Relaxed crystal structures

Nb10C7 (C2/m), relaxed in r2SCAN:
{"group": "C2/m", "cell": {"a": 5.471, "b": 15.65, "c": 5.486, "beta": 109.6}, "sites": [["Nb", "4i", 0.2354, 0, 0.7645], ["Nb", "8j", 0.2436, 0.3043, 0.2692], ["Nb", "8j", 0.249, 0.1024, 0.24], ["C", "2a", 0, 0, 0], ["C", "4g", 0, 0.3992, 0], ["C", "4h", 0, 0.1011, 0.5], ["C", "4h", 0, 0.3006, 0.5]]}

Nb3Al2C (P4132), relaxed in r2SCAN:
{"group": "P4_132", "cell": {"a": 7.095}, "sites": [["Nb", "12d", 0.125, 0.2056, 0.4556], ["Al", "8c", 0.0708, 0.0708, 0.0708], ["C", "4a", 0.375, 0.375, 0.375]]}

Nb6C5 (C2/m), relaxed in r2SCAN:
{"group": "C2/m", "cell": {"a": 5.491, "b": 9.49, "c": 5.48, "beta": 109.68}, "sites": [["Nb", "4i", 0.2356, 0, 0.7645], ["Nb", "8j", 0.2405, 0.1766, 0.2465], ["C", "2a", 0, 0, 0], ["C", "4g", 0, 0.3331, 0], ["C", "4h", 0, 0.1647, 0.5]]}

Nb2Al (P42/mnm), relaxed in r2SCAN:
{"group": "P4_2/mnm", "cell": {"a": 9.968, "c": 5.16}, "sites": [["Nb", "4f", 0.3961, 0.3961, 0], ["Nb", "8i", 0.1273, 0.465, 0], ["Nb", "8j", 0.1814, 0.1814, 0.2528], ["Al", "2a", 0, 0, 0], ["Al", "8i", 0.0669, 0.739, 0]]}

Nb3Al (Pm-3n), relaxed in r2SCAN:
{"group": "Pm-3n", "cell": {"a": 5.184}, "sites": [["Nb", "6c", 0.25, 0, 0.5], ["Al", "2a", 0, 0, 0]]}

Nb2C (P-3m1), relaxed in r2SCAN:
{"group": "P-3m1", "cell": {"a": 3.133, "c": 4.983}, "sites": [["Nb", "2d", "1/3", "2/3", 0.2504], ["C", "1a", 0, 0, 0]]}
